Relaxed structures from a DFT study of these cases:
- Pt on V's site in VSi2 (P6222)
- Pt on Si's site in VSi2 (P6222)

They can include metastable forms and reference structures, such as a clean host or a free molecule. Learned potentials proposed many of the starting structures, and made any amorphous part.

A periodic cell (PtSi162V80), relaxed in r2SCAN:
243
Lattice="13.5865 0 0 -6.7932 11.7662 0 0 0 18.989" pbc="T T T"
Si 1.2 0.611 1.039
Si 10.122 3.311 1.039
V 1.142 5.886 1.05
V 3.387 9.803 1.05
Si 5.635 0.642 1.059
Si 10.068 0.583 1.055
Pt -1.132 1.961 1.055
V 3.404 1.968 1.06
V 7.919 1.954 1.06
Si 1.254 3.339 1.055
Si 5.688 3.28 1.059
Si 3.403 4.579 1.055
Si 7.879 4.569 1.056
Si -1.136 4.656 1.071
V -3.39 5.872 1.055
V 5.663 5.885 1.055
Si -1.103 7.227 1.054
Si 3.42 7.208 1.051
Si 7.951 7.205 1.055
Si -3.422 8.483 1.055
Si 1.109 8.481 1.051
Si 5.631 8.461 1.054
V -5.667 9.816 1.055
V -1.135 9.804 1.055
Si 5.664 11.032 1.071
Si -3.35 11.12 1.056
Si 1.126 11.109 1.055
V 2.25 0.014 3.158
Si 0.02 1.257 3.242
Si 4.529 1.279 3.168
Si 9.065 1.285 3.173
Si 2.257 2.638 3.173
Si 6.793 2.643 3.168
Si 11.302 2.665 3.242
V -0.009 3.925 3.159
V 4.532 3.924 3.17
V 9.072 3.908 3.158
Si -2.268 5.201 3.171
Si 2.264 5.205 3.167
Si 6.792 5.201 3.171
Si 0.001 6.56 3.166
Si 4.529 6.57 3.166
Si 9.056 6.568 3.165
V -2.266 7.846 3.167
V 2.264 7.844 3.162
V 6.794 7.842 3.167
Si -4.528 9.12 3.165
Si 0 9.118 3.166
Si 4.528 9.128 3.166
Si -2.263 10.487 3.171
Si 2.265 10.484 3.167
Si 6.797 10.487 3.171
V -0.003 11.765 3.17
V 4.538 11.764 3.159
Si 3.42 0.639 5.278
Si 7.95 0.636 5.28
Si 12.464 0.635 5.3
V 1.136 1.962 5.3
V 5.661 1.961 5.277
V 10.186 1.96 5.3
Si -1.142 3.287 5.3
Si 3.372 3.286 5.28
Si 7.902 3.283 5.278
Si 1.158 4.555 5.275
Si 5.69 4.56 5.278
Si 10.215 4.556 5.283
V -1.132 5.88 5.275
V 3.397 5.883 5.275
V 7.927 5.883 5.277
Si -3.422 7.205 5.275
Si 1.107 7.206 5.276
Si 5.637 7.206 5.275
Si -1.108 8.482 5.275
Si 3.422 8.483 5.276
Si 7.951 8.483 5.275
V -3.398 9.805 5.277
V 1.131 9.806 5.275
V 5.661 9.809 5.275
Si -5.687 11.133 5.283
Si -1.161 11.128 5.278
Si 3.371 11.134 5.275
Si 1.106 0.636 7.393
Si 5.634 0.639 7.387
Si 10.16 0.636 7.393
V -1.132 1.961 7.396
V 3.397 1.962 7.389
V 7.925 1.961 7.389
Si 1.162 3.286 7.393
Si 5.688 3.283 7.387
Si 10.216 3.286 7.393
Si -1.157 4.566 7.392
Si 3.372 4.562 7.386
Si 7.9 4.561 7.386
V -3.396 5.885 7.386
V 1.133 5.885 7.385
V 5.662 5.884 7.384
Si -1.107 7.205 7.385
Si 3.422 7.205 7.385
Si 7.952 7.205 7.385
Si -3.423 8.483 7.385
Si 1.106 8.483 7.385
Si 5.635 8.483 7.385
V -1.133 9.805 7.384
V 3.395 9.804 7.385
V 7.925 9.804 7.386
Si -3.371 11.128 7.386
Si 1.157 11.126 7.386
Si 5.686 11.123 7.392
V 2.266 -0.001 9.496
V 6.793 0 9.495
V 11.322 0 9.495
Si 0.002 1.277 9.498
Si 4.53 1.277 9.496
Si 9.056 1.278 9.497
Si 2.266 2.644 9.497
Si 6.792 2.645 9.496
Si 11.32 2.646 9.498
V 0 3.922 9.495
V 4.529 3.922 9.495
V 9.056 3.923 9.496
Si -2.265 5.201 9.496
Si 2.265 5.2 9.494
Si 6.793 5.2 9.495
Si 0 6.568 9.494
Si 4.529 6.567 9.494
Si 9.057 6.567 9.495
V -2.264 7.845 9.495
V 2.264 7.844 9.493
V 6.793 7.844 9.495
Si -4.528 9.121 9.495
Si 0 9.122 9.494
Si 4.529 9.121 9.494
Si -2.264 10.488 9.495
Si 2.264 10.488 9.494
Si 6.794 10.487 9.496
Si 3.424 0.638 11.605
Si 7.95 0.638 11.605
Si 12.48 0.637 11.601
V 1.132 1.961 11.604
V 5.661 1.961 11.605
V 10.19 1.961 11.604
Si -1.158 3.285 11.601
Si 3.372 3.284 11.605
Si 7.899 3.284 11.605
Si 1.158 4.563 11.602
Si 5.687 4.561 11.604
Si 10.215 4.562 11.603
V -1.132 5.885 11.602
V 3.397 5.883 11.604
V 7.925 5.883 11.604
Si -3.423 7.206 11.604
Si 1.107 7.206 11.603
Si 5.635 7.205 11.604
Si -1.107 8.483 11.604
Si 3.422 8.482 11.603
Si 7.951 8.482 11.604
V -3.396 9.805 11.604
V 1.132 9.805 11.604
V 5.661 9.804 11.602
Si -5.686 11.126 11.603
Si -1.158 11.127 11.604
Si 3.37 11.126 11.602
Si 1.111 0.637 13.707
Si 5.635 0.639 13.714
Si 10.159 0.637 13.706
V -1.132 1.961 13.703
V 3.398 1.961 13.714
V 7.924 1.961 13.714
Si 1.163 3.285 13.706
Si 5.687 3.283 13.714
Si 10.211 3.285 13.707
Si -1.161 4.562 13.706
Si 3.373 4.561 13.713
Si 7.9 4.561 13.714
V 1.133 5.884 13.71
V 5.662 5.884 13.714
V 10.188 5.883 13.713
Si -1.106 7.205 13.713
Si 3.423 7.207 13.712
Si 7.952 7.206 13.714
Si -3.423 8.482 13.714
Si 1.106 8.482 13.712
Si 5.635 8.483 13.713
V -5.659 9.805 13.713
V -1.133 9.805 13.714
V 3.396 9.805 13.71
Si -3.371 11.127 13.714
Si 1.156 11.127 13.713
Si 5.69 11.126 13.706
V 2.262 0.002 15.823
V 6.793 -0.001 15.824
Si 0.012 1.289 15.798
Si 4.529 1.278 15.823
Si 9.063 1.274 15.824
Si 2.259 2.648 15.824
Si 6.793 2.644 15.823
Si 11.311 2.633 15.798
V 0.003 3.925 15.799
V 4.529 3.923 15.824
V 9.06 3.92 15.823
Si -2.26 5.197 15.816
Si 2.268 5.199 15.819
Si 6.795 5.201 15.824
Si -0.001 6.564 15.821
Si 4.529 6.569 15.821
Si 9.058 6.566 15.824
V -2.265 7.843 15.822
V 2.264 7.844 15.822
V 6.794 7.845 15.822
Si -4.529 9.122 15.824
Si 0 9.119 15.821
Si 4.53 9.124 15.821
Si -2.266 10.487 15.824
Si 2.261 10.489 15.819
Si 6.789 10.491 15.816
V 4.526 11.763 15.799
Si 3.417 0.643 17.933
Si 7.947 0.642 17.932
Si 12.488 0.611 17.857
V 1.13 1.952 17.94
V 5.661 1.961 17.937
V 10.192 1.97 17.94
Si -1.166 3.311 17.857
Si 3.375 3.28 17.932
Si 7.905 3.279 17.933
Si 1.148 4.558 17.926
Si 5.69 4.559 17.933
Si 10.217 4.565 17.928
V -1.127 5.864 17.94
V 3.399 5.885 17.929
V 7.925 5.885 17.932
Si -3.423 7.207 17.934
Si 1.108 7.205 17.931
Si 5.636 7.204 17.928
Si -1.107 8.485 17.928
Si 3.421 8.483 17.931
Si 7.952 8.481 17.934
V -3.396 9.803 17.932
V 1.13 9.804 17.929
V 5.656 9.825 17.94
Si -5.688 11.124 17.928
Si -1.161 11.129 17.933
Si 3.381 11.131 17.926

A periodic cell (PtSi161V81), relaxed in r2SCAN:
243
Lattice="13.5865 0 0 -6.7932 11.7662 0 0 0 18.989" pbc="T T T"
V 3.446 1.949 0.94
V 12.449 1.954 1.05
Si 5.697 3.284 1.041
Si 3.375 4.563 1.049
V 10.186 5.882 1.048
Si -3.362 11.128 1.039
Si 1.127 0.644 1.054
Si 5.634 0.638 1.062
Si 10.165 0.64 1.055
V 7.926 1.961 1.054
Si 1.157 3.276 1.068
Si 10.215 3.282 1.057
Si -1.159 4.559 1.058
Si 7.905 4.562 1.052
V 1.134 5.889 1.06
V 5.666 5.884 1.059
Si -1.107 7.208 1.055
Si 3.424 7.208 1.056
Si 7.954 7.205 1.055
Si -3.416 8.48 1.051
Si 1.108 8.487 1.054
Si 5.637 8.485 1.057
V -5.657 9.799 1.062
V -1.124 9.806 1.051
V 3.4 9.808 1.056
Si 1.159 11.129 1.053
Si 5.69 11.128 1.058
V 4.586 3.976 3.141
V 6.795 0.001 3.165
V 11.32 0.001 3.165
Si 0.063 1.309 3.164
Si 4.466 1.309 3.165
Si 9.058 1.281 3.165
Pt 2.264 2.61 3.165
Si 6.783 2.644 3.162
Si 11.332 2.644 3.168
V 9.058 3.921 3.165
V -0.057 3.976 3.189
Si 2.264 5.15 3.165
Si -2.281 5.206 3.162
Si 6.81 5.206 3.168
Si 0.002 6.575 3.167
Si 4.527 6.575 3.163
Si 9.058 6.56 3.165
V -2.264 7.843 3.166
V 6.793 7.843 3.163
V 2.264 7.852 3.165
Si -4.529 9.093 3.165
Si -0.001 9.126 3.164
Si 4.529 9.126 3.166
Si -2.264 10.494 3.159
Si 2.264 10.493 3.165
Si 6.793 10.494 3.171
V -4.529 11.663 3.165
Si 3.402 0.644 5.275
Si 7.951 0.64 5.275
Si 12.481 0.638 5.268
V 5.667 1.954 5.28
V 10.189 1.961 5.276
Si -1.168 3.284 5.288
Si 3.372 3.276 5.261
Si 7.9 3.282 5.273
Si 1.154 4.563 5.281
Si 5.687 4.559 5.272
Si 10.21 4.562 5.278
V -1.138 5.884 5.271
V 3.394 5.889 5.27
V 7.929 5.882 5.281
Si -3.425 7.205 5.275
Si 1.105 7.208 5.274
Si 5.636 7.208 5.275
Si -1.108 8.485 5.273
Si 3.421 8.487 5.276
Si 7.944 8.48 5.279
V -3.401 9.799 5.267
V 1.129 9.808 5.273
V 5.653 9.806 5.278
Si -5.695 11.128 5.291
Si -1.161 11.128 5.272
Si 3.37 11.129 5.276
V 1.083 1.949 5.389
Si 1.104 0.619 7.42
Si 5.63 0.637 7.384
Si 10.162 0.638 7.386
V -1.121 1.964 7.389
V 3.385 1.96 7.387
V 7.924 1.96 7.386
Si 1.164 3.303 7.409
Si 5.682 3.283 7.385
Si 10.217 3.285 7.386
Si -1.157 4.568 7.388
Si 3.372 4.557 7.379
Si 7.898 4.558 7.386
V 1.131 5.894 7.391
V 5.658 5.881 7.384
V 10.187 5.884 7.387
Si -1.109 7.208 7.387
Si 3.418 7.206 7.387
Si 7.949 7.204 7.387
Si -3.423 8.483 7.385
Si 1.105 8.485 7.384
Si 5.635 8.482 7.387
V -1.133 9.805 7.385
V 3.396 9.806 7.387
V 7.921 9.798 7.39
Si -3.373 11.125 7.382
Si 1.157 11.128 7.385
Si 5.679 11.126 7.389
V 6.792 0.001 9.493
V 11.319 -0.001 9.499
Si -0.004 1.281 9.506
Si 4.529 1.278 9.496
Si 9.057 1.278 9.495
Si 2.264 2.644 9.504
Si 6.792 2.645 9.493
Si 11.319 2.644 9.498
V -0.005 3.924 9.502
V 4.529 3.924 9.497
V 9.057 3.921 9.495
Si -2.266 5.201 9.497
Si 2.267 5.202 9.496
Si 6.792 5.2 9.494
Si -0.003 6.569 9.497
Si 4.528 6.566 9.495
Si 9.057 6.566 9.496
V -2.266 7.844 9.497
V 2.263 7.845 9.496
V 6.792 7.843 9.496
Si -4.529 9.12 9.497
Si -0.001 9.122 9.495
Si 4.527 9.121 9.496
Si -2.266 10.488 9.494
Si 2.263 10.49 9.495
Si 6.79 10.487 9.498
V -4.527 11.764 9.504
Si 3.424 0.638 11.606
Si 7.95 0.639 11.604
Si 12.478 0.637 11.609
V 1.132 1.961 11.608
V 5.661 1.961 11.603
V 10.189 1.961 11.606
Si -1.161 3.283 11.608
Si 3.372 3.286 11.606
Si 7.899 3.283 11.604
Si 1.158 4.563 11.605
Si 5.687 4.561 11.604
Si 10.214 4.561 11.606
V -1.133 5.883 11.606
V 3.397 5.885 11.606
V 7.925 5.883 11.605
Si -3.423 7.205 11.605
Si 1.106 7.206 11.605
Si 5.634 7.206 11.605
Si -1.107 8.482 11.604
Si 3.422 8.483 11.605
Si 7.951 8.482 11.605
V -3.397 9.804 11.605
V 1.131 9.806 11.605
V 5.66 9.805 11.607
Si -5.689 11.127 11.606
Si -1.158 11.127 11.602
Si 3.369 11.127 11.605
Si 1.105 0.638 13.713
Si 5.638 0.637 13.71
Si 10.165 0.639 13.715
V -1.132 1.961 13.715
V 3.397 1.961 13.711
V 7.927 1.961 13.713
Si 1.157 3.286 13.712
Si 5.69 3.283 13.711
Si 10.216 3.283 13.715
Si -1.158 4.561 13.715
Si 3.371 4.563 13.714
Si 7.901 4.561 13.713
V -3.396 5.883 13.714
V 1.132 5.885 13.713
V 5.662 5.883 13.713
Si -1.105 7.206 13.714
Si 3.423 7.206 13.714
Si 7.952 7.205 13.714
Si -3.422 8.482 13.714
Si 1.107 8.483 13.714
Si 5.636 8.482 13.714
V -5.66 9.804 13.713
V -1.131 9.805 13.712
V 3.397 9.806 13.714
Si -3.369 11.127 13.712
Si 1.16 11.127 13.713
Si 5.687 11.127 13.716
V 6.796 -0.001 15.82
V 11.324 0.001 15.825
Si 0 1.278 15.823
Si 4.533 1.281 15.813
Si 9.058 1.278 15.824
Si 2.264 2.644 15.815
Si 6.796 2.644 15.82
Si 11.324 2.645 15.826
V 0 3.924 15.821
V 4.533 3.924 15.816
V 9.058 3.921 15.824
Si -2.263 5.2 15.824
Si 2.262 5.202 15.823
Si 6.795 5.201 15.822
Si 0.001 6.566 15.823
Si 4.531 6.569 15.822
Si 9.059 6.566 15.823
V -2.263 7.843 15.823
V 2.266 7.845 15.823
V 6.795 7.844 15.822
Si -4.529 9.12 15.822
Si 0.002 9.121 15.822
Si 4.53 9.122 15.823
Si -2.261 10.487 15.821
Si 2.266 10.49 15.823
Si 6.795 10.488 15.824
V -4.531 11.764 15.815
Si 3.425 0.619 17.898
Si 7.953 0.638 17.933
Si 12.485 0.637 17.935
V 1.144 1.96 17.931
V 5.65 1.964 17.93
V 10.191 1.96 17.933
Si -1.153 3.283 17.934
Si 3.365 3.303 17.91
Si 7.898 3.285 17.933
Si 1.156 4.557 17.939
Si 5.686 4.568 17.93
Si 10.217 4.558 17.933
V -1.13 5.881 17.935
V 3.397 5.894 17.928
V 7.928 5.884 17.932
Si -3.42 7.204 17.931
Si 1.111 7.206 17.931
Si 5.638 7.208 17.932
Si -1.106 8.482 17.932
Si 3.424 8.485 17.935
Si 7.952 8.483 17.933
V -3.393 9.798 17.928
V 1.133 9.806 17.932
V 5.662 9.805 17.933
Si -5.685 11.125 17.936
Si -1.15 11.126 17.93
Si 3.372 11.128 17.934
